Relaxed point defects in HfTi3N4 (Pm-3m)

Each is one defect in a periodic cell, named by the atoms that it adds and removes. Nearby atoms may have rearranged, and its site needn't be the most stable one. Unless it was free, the lattice is the bulk crystal's, which may come from another functional.

One Hf vacancy (Hf8N36Ti27), relaxed in r2SCAN:
71
Lattice="0 8.6496 4.3248 8.6496 -4.3248 0 4.3248 0 -8.6496" pbc="T T T"
Ti 6.416 -0.011 -6.575
Ti 4.318 2.047 -6.573
Ti 8.666 -2.159 -6.507
N 10.825 -2.175 -6.5
N 4.326 -0.011 -6.471
N 8.641 0 -6.487
Ti 10.832 -0.016 -6.484
N 6.476 2.155 -6.487
Ti 6.487 -2.162 -4.325
N 8.65 -2.162 -4.316
Ti 10.809 -2.182 -4.341
N 2.162 0 -4.325
Hf 4.321 -0.006 -4.271
N 6.483 -0.017 -4.334
Hf 8.649 0 -4.324
N 10.812 0.008 -4.325
N 4.314 2.138 -4.34
Ti 6.464 2.129 -4.323
N 8.658 2.166 -4.341
Ti 10.9 2.234 -4.336
Hf 4.319 4.271 -4.329
N 6.462 4.34 -4.336
Hf 8.596 4.329 -4.33
N 10.796 4.324 -4.336
N 4.314 6.471 -4.324
Ti 6.372 6.573 -4.332
Ti 10.898 4.332 -2.278
N 6.494 -2.162 -2.151
N 8.666 -0.009 -2.158
N 2.162 2.151 -2.155
N 6.487 2.162 -2.162
Ti 8.648 2.185 -2.196
N 10.812 2.174 -2.169
Ti 2.162 4.325 -2.162
N 4.308 4.334 -2.166
Ti 6.454 4.323 -2.185
N 8.665 4.336 -2.187
N 6.48 6.487 -2.174
Ti 4.313 6.575 -2.234
Ti 8.661 -2.25 -2.091
N 4.31 -0.011 -2.138
Ti 6.521 0.002 -2.139
Ti 4.326 2.139 -2.129
Ti 2.076 -0.007 -2.047
Hf 8.654 4.33 -0.054
N 4.325 -2.162 0
Ti 6.602 -2.248 0.007
N 8.66 -2.146 -0.001
N 2.179 0.001 0.011
Hf 4.379 -0.004 0.006
N 6.512 -0.015 0.011
Hf 8.655 0.054 0.004
Ti 2.075 2.091 0.011
N 4.316 2.158 0.017
Ti 6.51 2.196 -0.002
N 8.66 2.187 0.015
N 2.163 4.316 0
Hf 4.325 4.324 0
N 6.491 4.341 0.009
Ti 2.165 6.507 0.016
N 4.325 6.487 -0.008
N 8.648 4.336 2.146
Ti 4.325 2.162 2.162
N 6.499 2.169 2.162
Ti 8.657 2.278 2.248
N 0 4.325 2.162
Ti 2.143 4.341 2.159
N 4.333 4.325 2.162
Ti 6.559 4.336 2.25
N 2.15 6.5 2.175
Ti 4.309 6.484 2.182

One Ti vacancy (Hf9N36Ti26), relaxed in r2SCAN:
71
Lattice="0 8.6496 4.3248 8.6496 -4.3248 0 4.3248 0 -8.6496" pbc="T T T"
Hf 4.324 0.053 -8.603
Ti 8.569 -2.17 -6.476
N 10.73 -2.166 -6.493
N 4.32 -0.109 -6.486
Ti 10.865 -0.068 -6.482
N 8.65 0 -6.487
Ti 6.434 0.068 -6.492
N 6.57 2.166 -6.482
Ti 10.85 -2.158 -4.413
Hf 4.319 0.045 -4.362
Ti 6.457 2.154 -4.399
Hf 4.326 4.272 -4.372
N 10.811 -4.318 -4.329
N 8.648 -2.158 -4.35
N 6.486 0 -4.334
Hf 8.651 0.009 -4.334
N 10.814 -0.006 -4.33
N 8.653 2.165 -4.325
Ti 10.833 2.154 -4.311
N 6.486 4.321 -4.324
Hf 8.65 4.325 -4.325
N 10.813 4.329 -4.325
N 4.325 6.487 -4.325
Ti 6.466 6.496 -4.338
N 8.647 6.485 -4.325
N 4.325 2.16 -4.218
Ti 8.637 -2.168 -2.22
N 6.486 -2.149 -2.162
Ti 2.165 0.032 -2.152
N 4.325 0.003 -2.167
Ti 6.487 0 -2.162
N 8.649 -0.003 -2.158
N 6.489 2.149 -2.162
N 2.162 2.162 -2.162
Ti 8.647 2.159 -2.153
N 10.813 2.157 -2.16
Ti 2.16 4.293 -2.173
N 4.32 4.298 -2.167
Ti 6.47 4.288 -2.176
N 8.646 4.323 -2.168
Ti 10.855 4.373 -2.173
Ti 4.339 6.427 -2.153
N 6.456 6.486 -2.174
Ti 4.337 2.168 -2.105
N 8.65 -2.16 -0.106
N 2.161 0.006 0.005
Hf 4.323 -0.009 0.009
N 6.489 0 0.009
Hf 8.656 -0.045 0.038
N 4.327 2.158 0.025
Ti 6.506 2.15 0.023
N 8.656 2.157 0.004
N 2.163 4.318 0.004
Hf 4.318 4.32 0.017
N 6.487 4.325 0
Hf 8.657 4.33 -0.017
Ti 2.162 6.487 0
N 4.318 6.493 -0.004
Ti 6.469 6.499 -0.023
Ti 6.518 -2.154 0.074
Ti 2.124 2.158 0.088
N 8.654 0.109 2.161
Ti 4.406 2.17 2.151
N 6.518 2.164 2.174
Ti 8.636 2.223 2.153
Ti 2.12 4.277 2.173
N 4.328 4.326 2.168
Ti 6.504 4.362 2.176
N 8.655 4.352 2.167
N 2.161 6.492 2.16
Ti 4.328 6.49 2.153

One N vacancy (Hf9N35Ti27), relaxed in r2SCAN:
71
Lattice="0 8.6496 4.3248 8.6496 -4.3248 0 4.3248 0 -8.6496" pbc="T T T"
Ti 8.661 -2.156 -6.488
N 10.801 -2.163 -6.479
Ti 6.486 -0.107 -6.482
N 4.329 0.007 -6.488
N 8.648 0.008 -6.49
Ti 10.812 0 -6.487
Ti 4.217 2.157 -6.489
N 4.326 4.317 -6.485
Ti 6.489 -2.151 -4.321
N 8.649 -2.161 -4.317
Ti 10.819 -2.161 -4.313
Hf 4.327 0.01 -4.327
N 6.487 0.004 -4.332
Hf 8.647 0.002 -4.335
N 10.814 0.007 -4.319
N 4.333 2.165 -4.326
N 8.643 2.162 -4.329
Ti 10.793 2.174 -4.327
Hf 4.33 4.32 -4.33
N 6.485 4.324 -4.333
Hf 8.64 4.323 -4.327
N 10.812 4.325 -4.325
N 4.319 6.486 -4.318
Ti 6.487 6.487 -4.325
Ti 6.492 2.161 -4.217
N 6.487 -2.163 -2.163
Ti 8.646 -2.164 -2.151
Ti 2.163 -0.011 -2.156
N 4.332 -0.006 -2.161
Ti 6.499 0.002 -2.181
N 8.65 0 -2.162
N 2.162 2.154 -2.173
Ti 4.325 2.162 -2.162
N 6.488 2.171 -2.151
Ti 8.653 2.164 -2.174
N 10.812 2.163 -2.162
N 4.318 4.331 -2.164
Ti 6.486 4.336 -2.169
N 8.658 4.324 -2.164
Ti 10.823 4.321 -2.16
Ti 4.327 6.506 -2.151
N 6.496 6.476 -2.162
Ti 10.8 -0.002 -2.143
Ti 2.157 2.164 -0.107
N 4.331 -2.161 -0.007
Ti 6.506 -2.174 0.002
N 8.657 -2.162 0.004
Hf 0.01 0.002 0.002
N 2.165 0.001 0.008
Hf 4.32 0.005 0.005
N 6.486 -0.007 -0.006
Hf 8.652 -0.002 0.01
N 4.317 2.16 0.001
Ti 6.481 2.161 -0.011
N 8.65 2.161 -0.008
N 2.163 4.321 0.007
Hf 4.323 4.315 0.002
N 6.486 4.333 0
Hf 8.65 4.325 0
Ti 2.16 6.476 -0.004
N 4.325 6.487 0
N 2.164 8.642 0
Ti 4.432 2.168 2.164
N 6.498 2.163 2.154
Ti 8.638 2.156 2.163
N 4.321 4.318 2.163
Ti 6.476 4.329 2.16
N 8.642 4.325 2.164
Ti 2.164 4.432 2.157
N 2.154 6.498 2.162
Ti 4.323 6.468 2.151
